Relaxed crystal structures

As2Cl (C2/m), relaxed in r2SCAN+rVV10:
{"group": "C2/m", "cell": {"a": 10.518, "b": 3.602, "c": 8.551, "beta": 107.09}, "sites": [["As", "4i", 0.1227, 0, 0.0571], ["As", "4i", 0.3834, 0, 0.7439], ["Cl", "4i", 0.1635, 0, 0.6315]]}

TeSe (P3121), relaxed in r2SCAN+rVV10:
{"group": "P3_121", "cell": {"a": 4.372, "c": 10.977}, "sites": [["Te", "3a", 0.2726, 0, "1/3"], ["Se", "3b", 0.2199, 0, "5/6"]]}

TeI (C2/m), relaxed in r2SCAN+rVV10:
{"group": "C2/m", "cell": {"a": 15.622, "b": 4.199, "c": 12.144, "beta": 128.93}, "sites": [["Te", "4i", 0.0813, 0, 0.3433], ["Te", "4i", 0.302, 0, 0.6833], ["I", "4i", 0.1049, 0, 0.9403], ["I", "4i", 0.3431, 0, 0.3122]]}
